Relaxed structures from a DFT study of P at the Σ5 (210)[001] symmetric tilt grain boundary in fcc Ir

They can include metastable forms and reference structures, such as a clean host or a free molecule. Learned potentials proposed many of the starting structures, and made any amorphous part.

A periodic cell (Ir149P), relaxed in r2SCAN with the first 25 atoms held:
150
Lattice="9.6125 4.2988 0 0 8.5976 0 0 0 26.6006" pbc="T T T"
Ir 0 0.479 1.174
Ir 1.923 4.778 1.174
Ir 5.767 4.778 1.174
Ir 3.845 9.077 1.174
Ir 7.69 9.077 1.174
Ir 0 3.017 1.84
Ir 3.845 3.017 1.84
Ir 1.923 7.316 1.84
Ir 5.767 7.316 1.84
Ir 7.69 11.615 1.84
Ir 0 2.996 24.702
Ir 3.845 2.996 24.702
Ir 1.923 7.295 24.702
Ir 5.767 7.295 24.702
Ir 7.69 11.594 24.702
Ir 0 0.45 25.368
Ir 1.923 4.749 25.368
Ir 5.767 4.749 25.368
Ir 3.845 9.048 25.368
Ir 7.69 9.048 25.368
Ir 1.922 2.208 26.577
Ir 0 6.507 26.577
Ir 3.845 6.507 26.577
Ir 7.69 6.507 26.577
Ir 5.767 10.806 26.577
Ir 1.923 1.295 2.743
Ir 0 5.598 2.743
Ir 3.845 5.597 2.743
Ir 7.69 5.595 2.749
Ir 5.767 9.894 2.748
Ir 1.923 3.85 3.648
Ir 5.767 3.852 3.641
Ir 0.002 8.15 3.644
Ir 3.844 8.15 3.644
Ir 7.691 8.151 3.641
Ir 0.001 2.15 4.447
Ir 3.845 2.15 4.447
Ir 5.767 6.448 4.45
Ir 7.691 10.746 4.449
Ir 1.923 6.449 4.456
Ir 3.848 4.723 5.321
Ir 7.693 4.724 5.319
Ir 1.922 9.023 5.33
Ir 5.765 9.022 5.319
Ir 9.609 9.022 5.321
Ir 1.923 3.008 6.21
Ir 5.779 3.004 6.231
Ir 0.004 7.3 6.234
Ir 3.843 7.3 6.233
Ir 7.682 7.303 6.231
Ir 0.001 1.3 7.012
Ir 1.923 5.585 7.016
Ir 5.768 5.586 6.999
Ir 3.845 9.898 7.012
Ir 7.691 9.885 6.998
Ir 3.848 3.87 7.901
Ir 7.698 3.871 7.906
Ir 1.923 8.177 7.922
Ir 5.762 8.17 7.906
Ir 9.611 8.169 7.901
Ir 1.924 2.146 8.787
Ir 3.854 6.436 8.791
Ir 7.669 6.434 8.771
Ir 5.79 10.732 8.771
Ir 9.606 10.734 8.792
Ir 0.007 0.455 9.583
Ir 1.924 4.711 9.618
Ir 5.776 4.741 9.599
Ir 7.682 9.039 9.599
Ir 3.839 9.053 9.582
Ir 3.884 3.009 10.432
Ir 1.924 7.261 10.441
Ir 9.576 7.308 10.432
Ir 5.74 7.301 10.511
Ir 7.72 11.6 10.511
Ir 0.024 5.573 11.414
Ir 3.823 5.572 11.415
Ir 7.693 5.585 11.37
Ir 5.766 9.883 11.37
Ir 1.923 3.538 11.99
Ir 0.125 8.202 12.047
Ir 3.724 8.2 12.047
Ir 5.782 3.821 12.059
Ir 7.678 8.12 12.06
P 1.923 1.205 12.662
Ir 4.003 2.128 13.303
Ir 1.924 6.407 13.269
Ir 5.757 6.393 13.274
Ir 9.455 6.427 13.304
Ir 7.703 10.693 13.274
Ir 1.923 3.923 14.415
Ir 5.778 3.864 14.481
Ir 3.896 8.109 14.479
Ir 7.682 8.163 14.481
Ir 9.563 12.408 14.479
Ir 1.923 1.286 15.061
Ir -0.001 5.594 15.125
Ir 3.848 5.594 15.124
Ir 7.678 5.602 15.162
Ir 5.782 9.901 15.16
Ir 1.924 7.313 16.039
Ir 0.014 3.036 16.053
Ir 3.833 3.037 16.052
Ir 5.776 7.317 16.068
Ir 7.683 11.616 16.069
Ir 0.013 0.468 16.935
Ir 1.923 4.754 16.948
Ir 3.833 9.066 16.934
Ir 5.758 4.758 16.959
Ir 7.7 9.056 16.959
Ir 1.923 2.166 17.759
Ir 0.005 6.46 17.752
Ir 3.841 6.46 17.752
Ir 7.697 6.459 17.757
Ir 5.762 10.758 17.756
Ir 0.008 3.886 18.634
Ir 3.838 3.886 18.634
Ir 7.694 3.885 18.629
Ir 1.923 8.184 18.624
Ir 5.765 8.184 18.628
Ir 0.002 1.298 19.529
Ir 1.923 5.599 19.539
Ir 5.77 5.6 19.535
Ir 3.842 9.895 19.528
Ir 7.688 9.899 19.535
Ir 1.924 3.008 20.324
Ir 5.768 3.006 20.31
Ir 0 7.304 20.308
Ir 3.847 7.304 20.308
Ir 7.692 7.305 20.31
Ir 3.847 4.72 21.218
Ir 7.689 4.719 21.217
Ir 1.922 9.016 21.214
Ir 5.767 9.018 21.216
Ir 9.61 9.019 21.218
Ir 3.847 2.14 22.09
Ir 1.923 6.44 22.09
Ir 5.768 6.44 22.09
Ir 9.611 6.439 22.09
Ir 7.689 10.739 22.091
Ir 1.922 3.838 22.894
Ir 5.768 3.839 22.897
Ir 0 8.139 22.894
Ir 3.845 8.138 22.894
Ir 7.69 8.138 22.897
Ir 1.922 1.279 23.791
Ir 0 5.58 23.794
Ir 3.845 5.58 23.794
Ir 7.689 5.58 23.793
Ir 5.768 9.878 23.793

A periodic cell (Ir149P), relaxed in r2SCAN with the first 25 atoms held:
150
Lattice="9.6125 4.2988 0 0 8.5976 0 0 0 26.6006" pbc="T T T"
Ir 0 0.479 1.174
Ir 1.923 4.778 1.174
Ir 5.767 4.778 1.174
Ir 3.845 9.077 1.174
Ir 7.69 9.077 1.174
Ir 0 3.017 1.84
Ir 3.845 3.017 1.84
Ir 1.923 7.316 1.84
Ir 5.767 7.316 1.84
Ir 7.69 11.615 1.84
Ir 0 2.996 24.702
Ir 3.845 2.996 24.702
Ir 1.923 7.295 24.702
Ir 5.767 7.295 24.702
Ir 7.69 11.594 24.702
Ir 0 0.45 25.368
Ir 1.923 4.749 25.368
Ir 5.767 4.749 25.368
Ir 3.845 9.048 25.368
Ir 7.69 9.048 25.368
Ir 1.922 2.208 26.577
Ir 0 6.507 26.577
Ir 3.845 6.507 26.577
Ir 7.69 6.507 26.577
Ir 5.767 10.806 26.577
Ir 1.922 1.299 2.745
Ir 0 5.597 2.745
Ir 3.845 5.597 2.749
Ir 7.69 5.598 2.746
Ir 5.767 9.897 2.745
Ir 1.922 3.857 3.641
Ir 5.767 3.858 3.638
Ir 0 8.156 3.639
Ir 3.845 8.155 3.641
Ir 7.69 8.156 3.64
Ir -0.001 2.156 4.448
Ir 3.847 2.154 4.443
Ir 1.922 6.456 4.447
Ir 5.767 6.455 4.448
Ir 7.69 10.753 4.448
Ir 3.844 4.728 5.328
Ir 7.69 4.731 5.32
Ir 1.922 9.03 5.321
Ir 5.766 9.029 5.321
Ir 9.61 9.028 5.321
Ir 1.92 3.016 6.213
Ir 5.772 3.016 6.22
Ir -0.001 7.313 6.22
Ir 3.844 7.315 6.225
Ir 7.689 7.314 6.221
Ir 0.003 1.308 7.001
Ir 1.918 5.606 7
Ir 5.769 5.607 7.001
Ir 3.844 9.908 7.004
Ir 7.688 9.905 7
Ir 3.843 3.893 7.887
Ir 7.689 3.884 7.905
Ir 1.924 8.188 7.908
Ir 5.766 8.185 7.907
Ir 9.608 8.188 7.914
Ir 1.921 2.167 8.768
Ir 0.004 6.462 8.771
Ir 3.845 6.461 8.778
Ir 7.691 6.456 8.767
Ir 5.767 10.765 8.773
Ir 1.925 4.761 9.581
Ir 5.766 4.759 9.587
Ir 9.604 4.753 9.577
Ir 3.85 9.077 9.596
Ir 7.694 9.054 9.581
Ir 3.85 3.041 10.483
Ir 1.92 7.31 10.478
Ir 5.775 7.307 10.477
Ir 9.61 7.302 10.481
Ir 7.698 11.608 10.479
Ir 5.788 9.901 11.338
Ir 1.91 1.306 11.405
Ir 3.85 5.54 11.392
Ir 7.697 5.596 11.383
Ir 9.602 9.897 11.384
Ir 3.865 8.098 12.038
Ir 5.793 3.845 12.079
Ir 1.897 3.877 12.073
Ir 7.688 8.138 12.063
Ir 9.607 12.433 12.067
P 3.305 1.483 13.275
Ir 1.923 6.396 13.273
Ir 5.75 6.429 13.269
Ir 9.583 6.399 13.272
Ir 7.657 10.667 13.275
Ir 5.794 3.827 14.46
Ir 1.9 3.858 14.465
Ir 3.864 8.082 14.502
Ir 7.688 8.12 14.477
Ir 9.607 12.414 14.473
Ir 1.908 1.289 15.138
Ir 3.853 5.525 15.15
Ir 7.697 5.581 15.157
Ir 5.787 9.884 15.201
Ir 9.604 9.881 15.157
Ir 3.851 3.024 16.059
Ir 1.921 7.293 16.062
Ir 5.774 7.291 16.062
Ir 9.61 7.285 16.059
Ir 7.698 11.59 16.061
Ir 3.85 9.058 16.944
Ir 1.925 4.741 16.956
Ir 5.767 4.739 16.951
Ir 9.604 4.733 16.962
Ir 7.695 9.034 16.958
Ir 1.921 2.147 17.773
Ir 0.004 6.442 17.77
Ir 3.845 6.441 17.763
Ir 7.691 6.437 17.772
Ir 5.768 10.745 17.768
Ir 7.689 3.865 18.636
Ir 1.924 8.167 18.633
Ir 5.766 8.165 18.634
Ir 9.609 8.167 18.626
Ir 3.844 3.873 18.653
Ir 0.002 1.286 19.538
Ir 1.918 5.584 19.539
Ir 5.769 5.585 19.538
Ir 3.844 9.886 19.535
Ir 7.688 9.883 19.539
Ir 1.92 2.993 20.326
Ir 5.772 2.993 20.319
Ir 0 7.291 20.319
Ir 3.845 7.293 20.314
Ir 7.69 7.291 20.318
Ir 3.844 4.705 21.212
Ir 7.69 4.707 21.221
Ir 1.922 9.007 21.219
Ir 5.766 9.006 21.219
Ir 9.61 9.005 21.22
Ir 0 2.132 22.093
Ir 3.847 2.131 22.098
Ir 1.923 6.432 22.093
Ir 5.767 6.431 22.093
Ir 7.691 10.73 22.093
Ir 1.923 3.832 22.898
Ir 5.768 3.833 22.901
Ir 0 8.132 22.9
Ir 3.845 8.13 22.898
Ir 7.691 8.131 22.9
Ir 1.922 1.276 23.795
Ir 0 5.574 23.794
Ir 3.845 5.573 23.791
Ir 7.689 5.575 23.793
Ir 5.767 9.873 23.793

A periodic cell (Ir149P), relaxed in r2SCAN with the first 25 atoms held:
150
Lattice="9.6125 4.2988 0 0 8.5976 0 0 0 26.6006" pbc="T T T"
Ir 0 0.479 1.174
Ir 1.923 4.778 1.174
Ir 5.767 4.778 1.174
Ir 3.845 9.077 1.174
Ir 7.69 9.077 1.174
Ir 0 3.017 1.84
Ir 3.845 3.017 1.84
Ir 1.923 7.316 1.84
Ir 5.767 7.316 1.84
Ir 7.69 11.615 1.84
Ir 0 2.996 24.702
Ir 3.845 2.996 24.702
Ir 1.923 7.295 24.702
Ir 5.767 7.295 24.702
Ir 7.69 11.594 24.702
Ir 0 0.45 25.368
Ir 1.923 4.749 25.368
Ir 5.767 4.749 25.368
Ir 3.845 9.048 25.368
Ir 7.69 9.048 25.368
Ir 1.922 2.208 26.577
Ir 0 6.507 26.577
Ir 3.845 6.507 26.577
Ir 7.69 6.507 26.577
Ir 5.767 10.806 26.577
Ir 0 5.597 2.749
Ir 3.845 5.597 2.749
Ir 7.689 5.597 2.749
Ir 1.923 1.297 2.751
Ir 5.767 9.895 2.751
Ir 1.922 3.854 3.647
Ir 5.767 3.855 3.647
Ir 0 8.154 3.645
Ir 3.845 8.154 3.647
Ir 7.69 8.155 3.646
Ir 3.845 2.152 4.459
Ir 1.923 6.452 4.455
Ir 5.767 6.452 4.455
Ir 9.611 6.452 4.456
Ir 7.691 10.751 4.456
Ir -0.001 4.727 5.327
Ir 3.844 4.726 5.329
Ir 7.689 4.727 5.327
Ir 1.922 9.025 5.332
Ir 5.767 9.025 5.332
Ir 1.922 3.007 6.235
Ir 5.768 3.007 6.235
Ir 0.002 7.309 6.233
Ir 3.845 7.308 6.236
Ir 7.688 7.309 6.233
Ir 1.923 5.599 7.013
Ir 5.766 5.599 7.013
Ir 9.61 5.599 7.016
Ir 3.845 9.894 7.024
Ir 7.692 9.898 7.016
Ir 0.001 3.882 7.914
Ir 3.845 3.88 7.914
Ir 7.69 3.882 7.914
Ir 1.926 8.18 7.922
Ir 5.765 8.18 7.923
Ir 1.925 2.152 8.795
Ir 0.005 6.456 8.789
Ir 3.845 6.456 8.797
Ir 7.684 6.456 8.789
Ir 5.765 10.75 8.794
Ir 0.002 0.455 9.599
Ir 1.925 4.754 9.596
Ir 5.765 4.754 9.595
Ir 3.845 9.04 9.634
Ir 7.688 9.052 9.599
Ir 0.001 3.011 10.486
Ir 3.845 3.017 10.492
Ir 1.934 7.312 10.516
Ir 5.756 7.312 10.516
Ir 7.688 11.608 10.486
Ir 1.924 1.295 11.421
Ir 0.001 5.592 11.395
Ir 3.845 5.601 11.414
Ir 7.689 5.592 11.395
Ir 5.764 9.893 11.42
Ir 1.919 3.832 12.06
Ir 5.771 3.832 12.06
Ir 7.695 8.123 12.057
Ir 9.608 12.422 12.057
Ir 3.845 8.13 12.157
Ir 1.91 6.401 13.241
Ir 5.782 6.402 13.242
Ir 9.598 6.407 13.227
Ir 7.705 10.707 13.226
Ir 3.846 2.119 13.287
Ir 1.895 3.896 14.464
Ir 5.796 3.896 14.464
Ir 7.715 8.171 14.46
Ir 9.59 12.47 14.46
Ir 3.847 8.311 14.62
Ir 1.874 1.355 15.085
Ir 7.709 5.619 15.13
Ir 3.846 5.678 15.12
Ir 9.595 9.917 15.131
Ir 5.818 9.952 15.085
Ir 3.846 3.087 15.995
Ir 1.891 7.303 16.014
Ir 5.801 7.303 16.015
Ir 0.001 3.046 16.062
Ir 7.691 11.645 16.062
Ir 0.016 0.484 16.934
Ir 1.921 4.769 16.947
Ir 5.771 4.77 16.947
Ir 7.675 9.082 16.933
P 3.846 8.9 17.294
Ir 1.966 2.147 17.683
Ir 3.845 6.458 17.735
Ir 5.727 10.746 17.684
Ir 7.696 6.473 17.758
Ir 9.608 10.772 17.758
Ir 3.845 3.86 18.608
Ir 7.696 3.893 18.626
Ir 1.925 8.175 18.599
Ir 5.766 8.175 18.597
Ir 9.608 8.192 18.627
Ir 0.002 1.284 19.52
Ir 1.92 5.591 19.528
Ir 5.77 5.59 19.528
Ir 3.845 9.905 19.516
Ir 7.688 9.882 19.52
Ir 1.922 2.995 20.294
Ir 5.77 2.995 20.294
Ir 3.846 7.3 20.311
Ir 7.705 7.293 20.321
Ir 9.6 11.592 20.32
Ir 0.001 4.715 21.211
Ir 3.845 4.713 21.206
Ir 7.689 4.715 21.211
Ir 1.92 9.015 21.213
Ir 5.77 9.014 21.212
Ir 0 2.136 22.079
Ir 3.846 2.142 22.103
Ir 1.924 6.438 22.083
Ir 5.766 6.438 22.083
Ir 7.69 10.734 22.078
Ir 1.92 3.839 22.888
Ir 5.77 3.838 22.888
Ir 0.003 8.135 22.895
Ir 3.845 8.138 22.891
Ir 7.689 8.134 22.895
Ir 1.919 1.28 23.785
Ir 3.845 5.577 23.787
Ir 7.692 5.578 23.792
Ir 5.771 9.877 23.786
Ir 9.611 9.878 23.792

A periodic cell (Ir149P), relaxed in r2SCAN with the first 25 atoms held:
150
Lattice="9.6125 4.2988 0 0 8.5976 0 0 0 26.6006" pbc="T T T"
Ir 0 0.479 1.174
Ir 1.923 4.778 1.174
Ir 5.767 4.778 1.174
Ir 3.845 9.077 1.174
Ir 7.69 9.077 1.174
Ir 0 3.017 1.84
Ir 3.845 3.017 1.84
Ir 1.923 7.316 1.84
Ir 5.767 7.316 1.84
Ir 7.69 11.615 1.84
Ir 0 2.996 24.702
Ir 3.845 2.996 24.702
Ir 1.923 7.295 24.702
Ir 5.767 7.295 24.702
Ir 7.69 11.594 24.702
Ir 0 0.45 25.368
Ir 1.923 4.749 25.368
Ir 5.767 4.749 25.368
Ir 3.845 9.048 25.368
Ir 7.69 9.048 25.368
Ir 1.922 2.208 26.577
Ir 0 6.507 26.577
Ir 3.845 6.507 26.577
Ir 7.69 6.507 26.577
Ir 5.767 10.806 26.577
Ir 1.922 1.298 2.753
Ir 0 5.598 2.756
Ir 3.845 5.598 2.756
Ir 7.69 5.599 2.752
Ir 5.766 9.897 2.752
Ir 5.768 3.86 3.65
Ir 7.69 8.159 3.65
Ir 1.922 3.857 3.651
Ir -0.001 8.156 3.652
Ir 3.845 8.156 3.652
Ir 0.001 2.157 4.459
Ir 3.843 2.157 4.459
Ir 1.922 6.451 4.473
Ir 5.769 6.455 4.461
Ir 7.687 10.754 4.461
Ir 3.846 4.731 5.339
Ir 7.69 4.731 5.334
Ir 1.921 9.03 5.334
Ir 5.766 9.03 5.334
Ir 9.61 9.03 5.339
Ir 1.922 3.017 6.246
Ir 5.763 3.017 6.24
Ir 3.846 7.31 6.245
Ir 7.694 7.317 6.24
Ir 9.611 11.609 6.245
Ir 0.001 1.307 7.019
Ir 1.922 5.599 7.041
Ir 5.774 5.607 7.026
Ir 3.842 9.905 7.019
Ir 7.682 9.906 7.026
Ir 0.006 3.888 7.936
Ir 3.838 3.888 7.937
Ir 7.691 3.89 7.92
Ir 1.922 8.185 7.923
Ir 5.766 8.188 7.92
Ir 1.922 2.174 8.816
Ir 0.002 6.455 8.812
Ir 3.843 6.455 8.812
Ir 7.703 6.467 8.801
Ir 5.753 10.766 8.8
Ir 0.006 0.466 9.601
Ir 5.766 4.764 9.604
Ir 3.838 9.063 9.601
Ir 7.69 9.063 9.604
Ir 1.922 4.744 9.668
Ir 0.026 3.023 10.549
Ir 3.818 3.022 10.549
Ir 1.921 7.311 10.504
Ir 5.768 7.318 10.49
Ir 7.688 11.617 10.49
Ir 1.922 1.31 11.419
Ir 0.009 5.593 11.444
Ir 3.834 5.594 11.443
Ir 7.682 5.596 11.397
Ir 5.773 9.894 11.397
Ir 5.767 3.844 12.062
Ir 3.853 8.14 12.059
Ir 7.689 8.143 12.062
Ir 9.603 12.439 12.059
Ir 1.924 3.861 12.389
Ir 3.913 2.052 13.211
Ir 9.544 6.349 13.212
Ir 1.923 6.479 13.249
Ir 5.779 6.402 13.255
Ir 7.677 10.7 13.257
Ir 5.787 3.849 14.459
Ir 7.672 8.148 14.46
Ir 3.864 8.15 14.469
Ir 9.594 12.447 14.469
P 1.918 3.641 14.655
Ir 1.922 1.277 15.11
Ir 3.882 5.622 15.111
Ir 7.683 5.606 15.137
Ir 5.774 9.906 15.138
Ir 9.579 9.918 15.11
Ir 0.026 3.024 15.957
Ir 3.817 3.025 15.953
Ir 1.923 7.289 16.019
Ir 5.771 7.321 16.053
Ir 7.687 11.62 16.053
Ir 0.001 0.457 16.934
Ir 5.766 4.737 16.931
Ir 1.923 4.757 16.867
Ir 7.69 9.036 16.931
Ir 3.844 9.056 16.933
Ir 1.922 2.163 17.726
Ir 0.003 6.447 17.732
Ir 3.842 6.448 17.733
Ir 7.687 6.449 17.757
Ir 5.769 10.748 17.757
Ir 0.002 3.877 18.606
Ir 3.843 3.877 18.606
Ir 7.695 3.88 18.621
Ir 1.922 8.178 18.612
Ir 5.763 8.178 18.62
Ir 0.003 1.295 19.516
Ir 1.922 5.588 19.507
Ir 5.771 5.593 19.512
Ir 3.84 9.893 19.516
Ir 7.685 9.892 19.512
Ir 1.923 3.004 20.29
Ir 5.764 3.001 20.303
Ir 0.001 7.297 20.296
Ir 3.845 7.297 20.296
Ir 7.694 7.3 20.303
Ir 3.849 4.714 21.196
Ir 7.691 4.714 21.206
Ir 1.922 9.013 21.204
Ir 5.765 9.012 21.206
Ir 9.607 9.013 21.196
Ir 0 2.138 22.08
Ir 3.844 2.138 22.08
Ir 1.922 6.433 22.071
Ir 5.769 6.437 22.08
Ir 7.688 10.736 22.08
Ir 1.922 3.835 22.89
Ir 5.767 3.837 22.89
Ir 0.001 8.135 22.89
Ir 3.844 8.134 22.89
Ir 7.69 8.137 22.891
Ir 1.922 1.277 23.783
Ir 0 5.574 23.78
Ir 3.844 5.574 23.78
Ir 7.69 5.577 23.786
Ir 5.766 9.876 23.786

A periodic cell (Ir149P), relaxed in r2SCAN with the first 25 atoms held:
150
Lattice="9.6125 4.2988 0 0 8.5976 0 0 0 26.6006" pbc="T T T"
Ir 0 0.479 1.174
Ir 1.923 4.778 1.174
Ir 5.767 4.778 1.174
Ir 3.845 9.077 1.174
Ir 7.69 9.077 1.174
Ir 0 3.017 1.84
Ir 3.845 3.017 1.84
Ir 1.923 7.316 1.84
Ir 5.767 7.316 1.84
Ir 7.69 11.615 1.84
Ir 0 2.996 24.702
Ir 3.845 2.996 24.702
Ir 1.923 7.295 24.702
Ir 5.767 7.295 24.702
Ir 7.69 11.594 24.702
Ir 0 0.45 25.368
Ir 1.923 4.749 25.368
Ir 5.767 4.749 25.368
Ir 3.845 9.048 25.368
Ir 7.69 9.048 25.368
Ir 1.922 2.208 26.577
Ir 0 6.507 26.577
Ir 3.845 6.507 26.577
Ir 7.69 6.507 26.577
Ir 5.767 10.806 26.577
Ir 1.922 1.3 2.755
Ir 0.001 5.597 2.76
Ir 3.844 5.597 2.76
Ir 7.69 5.6 2.752
Ir 5.767 9.899 2.752
Ir 1.922 3.859 3.649
Ir 5.768 3.861 3.649
Ir 0 8.158 3.649
Ir 3.844 8.158 3.649
Ir 7.69 8.16 3.648
Ir 0 2.16 4.46
Ir 3.843 2.16 4.46
Ir 1.922 6.455 4.47
Ir 5.769 6.459 4.461
Ir 7.688 10.757 4.461
Ir 3.849 4.735 5.344
Ir 7.691 4.734 5.334
Ir 1.921 9.035 5.335
Ir 5.765 9.033 5.334
Ir 9.607 9.034 5.345
Ir 1.922 3.024 6.25
Ir 5.763 3.021 6.236
Ir 0 7.317 6.242
Ir 3.844 7.317 6.243
Ir 7.693 7.321 6.236
Ir 0.003 1.314 7.023
Ir 1.922 5.608 7.032
Ir 5.771 5.613 7.027
Ir 3.841 9.912 7.023
Ir 7.686 9.911 7.026
Ir 0.002 3.894 7.935
Ir 3.842 3.893 7.935
Ir 7.695 3.897 7.92
Ir 1.922 8.195 7.929
Ir 5.762 8.195 7.92
Ir 1.922 2.18 8.815
Ir 0.003 6.464 8.807
Ir 3.842 6.465 8.807
Ir 7.688 6.466 8.784
Ir 5.768 10.764 8.783
Ir 0.001 0.473 9.605
Ir 5.765 4.753 9.607
Ir 3.843 9.072 9.605
Ir 7.69 9.052 9.607
Ir 1.922 4.773 9.672
Ir 1.921 7.302 10.521
Ir 5.771 7.332 10.486
Ir 7.685 11.632 10.485
Ir 0.028 3.036 10.587
Ir 3.817 3.036 10.586
Ir 1.922 1.288 11.432
Ir 3.881 5.631 11.427
Ir 7.682 5.618 11.404
Ir 5.774 9.916 11.403
Ir 9.574 9.93 11.428
P 1.924 3.66 11.883
Ir 5.786 3.864 12.08
Ir 3.863 8.161 12.07
Ir 7.67 8.163 12.08
Ir 9.592 12.46 12.07
Ir 3.912 2.045 13.332
Ir 9.546 6.343 13.331
Ir 5.779 6.398 13.288
Ir 1.922 6.467 13.288
Ir 7.677 10.697 13.288
Ir 1.921 3.846 14.152
Ir 5.768 3.823 14.477
Ir 3.855 8.122 14.48
Ir 7.691 8.121 14.477
Ir 9.604 12.42 14.48
Ir 1.922 1.294 15.122
Ir 0.01 5.577 15.097
Ir 3.835 5.577 15.097
Ir 7.683 5.578 15.144
Ir 5.775 9.877 15.144
Ir 0.026 3.005 15.993
Ir 3.818 3.004 15.991
Ir 1.923 7.293 16.035
Ir 5.768 7.3 16.05
Ir 7.689 11.599 16.05
Ir 0.007 0.444 16.937
Ir 1.923 4.724 16.871
Ir 5.766 4.743 16.934
Ir 3.839 9.042 16.938
Ir 7.691 9.042 16.935
Ir 1.923 2.152 17.724
Ir 0.002 6.433 17.728
Ir 3.843 6.433 17.728
Ir 7.703 6.445 17.74
Ir 5.754 10.745 17.74
Ir 0.007 3.867 18.605
Ir 3.839 3.867 18.604
Ir 7.692 3.868 18.621
Ir 1.923 8.164 18.618
Ir 5.766 8.167 18.62
Ir 0.001 1.284 19.52
Ir 1.922 5.576 19.499
Ir 5.774 5.584 19.512
Ir 3.842 9.881 19.52
Ir 7.682 9.883 19.512
Ir 1.923 2.993 20.294
Ir 5.764 2.994 20.299
Ir -0.001 7.287 20.294
Ir 3.847 7.286 20.294
Ir 7.695 7.293 20.299
Ir 3.846 4.707 21.202
Ir 7.69 4.707 21.207
Ir 1.922 9.005 21.205
Ir 5.766 9.006 21.207
Ir 9.611 9.006 21.202
Ir 0.001 2.133 22.081
Ir 3.844 2.132 22.081
Ir 1.922 6.426 22.068
Ir 5.769 6.431 22.08
Ir 7.688 10.73 22.08
Ir 1.922 3.831 22.889
Ir 5.768 3.834 22.889
Ir 0 8.13 22.887
Ir 3.845 8.13 22.887
Ir 7.69 8.133 22.889
Ir 1.922 1.274 23.786
Ir 0 5.574 23.784
Ir 3.845 5.574 23.783
Ir 7.691 5.575 23.787
Ir 5.766 9.874 23.787

A slab (Ir150P), relaxed in r2SCAN with the first 25 atoms held:
151
Lattice="9.6125 4.2988 0 0 8.5976 0 0 0 38" pbc="T T F"
Ir 3.841 2.992 17.566
Ir 1.919 7.29 17.566
Ir 5.764 7.291 17.566
Ir 9.609 7.291 17.566
Ir 7.686 11.589 17.566
Ir 1.919 4.738 18.228
Ir 5.764 4.738 18.228
Ir 9.609 4.738 18.228
Ir 3.841 9.037 18.228
Ir 7.686 9.037 18.228
Ir 1.919 2.225 19.44
Ir 3.841 6.523 19.44
Ir 7.686 6.523 19.44
Ir 5.764 10.822 19.44
Ir 9.609 10.822 19.44
Ir 1.919 4.814 20.633
Ir 5.764 4.814 20.633
Ir 9.609 4.814 20.633
Ir 3.841 9.113 20.633
Ir 7.686 9.113 20.633
Ir 3.841 3.043 21.301
Ir 1.919 7.341 21.301
Ir 5.764 7.341 21.301
Ir 9.609 7.341 21.301
Ir 7.686 11.64 21.301
P 1.921 2.444 5.332
Ir 3.853 2.107 6.445
Ir 9.602 6.405 6.445
Ir 5.778 6.401 6.503
Ir 1.922 6.455 6.498
Ir 7.679 10.7 6.503
Ir 1.922 3.886 7.165
Ir 5.767 3.822 7.252
Ir 3.854 8.108 7.254
Ir 7.688 8.12 7.251
Ir 9.601 12.407 7.254
Ir 1.921 1.22 8.019
Ir 3.846 5.528 7.981
Ir 7.688 5.524 7.997
Ir 5.766 9.823 7.996
Ir 9.608 9.827 7.98
Ir 3.845 3.008 8.919
Ir 1.921 7.304 8.936
Ir 5.77 7.309 8.926
Ir 9.609 7.307 8.919
Ir 7.684 11.607 8.926
Ir 1.921 4.724 9.796
Ir 5.755 4.719 9.808
Ir 9.611 4.732 9.795
Ir 3.844 9.031 9.795
Ir 7.699 9.018 9.808
Ir 1.92 2.127 10.601
Ir 3.846 6.425 10.612
Ir 7.692 6.42 10.607
Ir 5.761 10.719 10.607
Ir 9.608 10.725 10.612
Ir 0 3.85 11.494
Ir 3.84 3.85 11.494
Ir 7.683 3.847 11.49
Ir 1.92 8.145 11.493
Ir 5.77 8.146 11.49
Ir 1.919 5.562 12.372
Ir 5.767 5.562 12.368
Ir 9.609 5.561 12.37
Ir 3.841 9.86 12.37
Ir 7.685 9.861 12.368
Ir 1.92 2.973 13.165
Ir 5.765 2.973 13.172
Ir 3.844 7.274 13.169
Ir 7.688 7.272 13.172
Ir 9.608 11.573 13.169
Ir 3.841 4.698 14.082
Ir 7.686 4.7 14.086
Ir 1.92 9 14.086
Ir 5.765 8.999 14.085
Ir 9.611 8.997 14.082
Ir 3.844 2.118 14.941
Ir 1.92 6.417 14.939
Ir 5.764 6.418 14.942
Ir 9.608 6.417 14.941
Ir 7.687 10.717 14.943
Ir 1.919 3.818 15.752
Ir 5.764 3.82 15.752
Ir 3.842 8.117 15.751
Ir 7.687 8.118 15.752
Ir 9.61 12.415 15.752
Ir 1.919 1.273 16.657
Ir 3.84 5.57 16.654
Ir 7.686 5.572 16.658
Ir 5.763 9.87 16.658
Ir 9.609 9.869 16.654
Ir 1.919 1.322 22.217
Ir 3.841 5.621 22.216
Ir 7.686 5.621 22.217
Ir 5.763 9.92 22.217
Ir 9.608 9.92 22.217
Ir 1.92 3.885 23.097
Ir 5.765 3.884 23.098
Ir 3.842 8.183 23.097
Ir 7.687 8.183 23.098
Ir 9.61 12.482 23.097
Ir 3.841 2.182 23.914
Ir 1.919 6.48 23.914
Ir 5.764 6.48 23.914
Ir 9.609 6.48 23.914
Ir 7.686 10.779 23.914
Ir 3.842 4.752 24.798
Ir 7.687 4.752 24.798
Ir 1.92 9.051 24.798
Ir 5.765 9.051 24.798
Ir 9.61 9.051 24.798
Ir 1.919 3.038 25.672
Ir 5.764 3.038 25.672
Ir 3.841 7.336 25.672
Ir 7.686 7.336 25.672
Ir 9.609 11.635 25.672
Ir 1.92 5.629 26.498
Ir 5.765 5.63 26.498
Ir 9.61 5.63 26.498
Ir 3.842 9.928 26.498
Ir 7.687 9.928 26.498
Ir 3.842 3.906 27.381
Ir 7.687 3.906 27.381
Ir 1.919 8.205 27.381
Ir 5.764 8.205 27.381
Ir 9.609 8.205 27.381
Ir 1.921 2.207 28.215
Ir 3.843 6.506 28.215
Ir 7.688 6.506 28.215
Ir 5.766 10.804 28.215
Ir 9.611 10.804 28.215
Ir 1.919 4.79 29.068
Ir 5.764 4.79 29.068
Ir 9.609 4.79 29.068
Ir 3.842 9.089 29.068
Ir 7.687 9.089 29.068
Ir -0.001 3.008 30.011
Ir 3.844 3.008 30.011
Ir 1.922 7.307 30.011
Ir 5.767 7.306 30.011
Ir 7.689 11.605 30.011
Ir 1.921 1.306 30.763
Ir 3.843 5.605 30.763
Ir 7.688 5.605 30.763
Ir 5.766 9.904 30.763
Ir 9.611 9.904 30.763
Ir 1.922 3.89 31.499
Ir 5.767 3.89 31.499
Ir 0 8.189 31.499
Ir 3.845 8.189 31.498
Ir 7.69 8.189 31.498
